Relaxed surfaces of LaCuO3 (P21/c)

Miller indices refer to the conventional cell with roughly a = 8.6 Å, b = 5.5 Å, c = 6.2 Å, beta = 104.5°. A slab's termination, or an adsorbate's site, needn't be the most stable one. Unless it was free, the lattice is the bulk crystal's, which may come from another functional.

A (10-1) slab (8 Cu, 8 La and 24 O atoms), relaxed in r2SCAN+U:
40
Lattice="5.4788 0 0 0 9.0169 0 0 0 26.893" pbc="T T F"
O 1.166 5.213 8.127
La 2.614 3.832 8.911
O 4.274 8.39 8.888
O 1.495 8.376 9.022
Cu 0.138 0.579 9.072
Cu 2.885 0.531 9.167
O 4.238 1.788 9.253
O 1.507 1.76 9.388
La 0.136 6.332 9.704
O 4.113 4.623 10.524
O 1.397 4.503 10.792
La 5.44 2.84 11.562
O 3.852 7.361 11.725
O 1.103 7.311 11.858
Cu 2.47 8.544 11.931
Cu 5.209 8.522 12.109
O 3.84 0.727 12.208
O 1.111 0.695 12.338
La 2.765 5.193 12.546
O 4.119 3.482 13.388
O 1.36 3.448 13.505
La 2.714 1.737 14.347
O 4.368 6.235 14.555
O 1.639 6.203 14.685
Cu 0.27 7.425 14.784
Cu 3.009 7.403 14.962
O 4.375 8.636 15.035
O 1.626 8.586 15.168
La 0.038 4.09 15.331
O 4.082 2.427 16.101
O 1.366 2.307 16.369
La 5.343 0.599 17.19
O 3.972 5.171 17.505
O 1.241 5.143 17.64
Cu 2.593 6.399 17.726
Cu 5.341 6.352 17.821
O 3.984 7.571 17.871
La 2.865 3.098 17.982
O 1.205 7.557 18.005
O 4.313 1.717 18.766
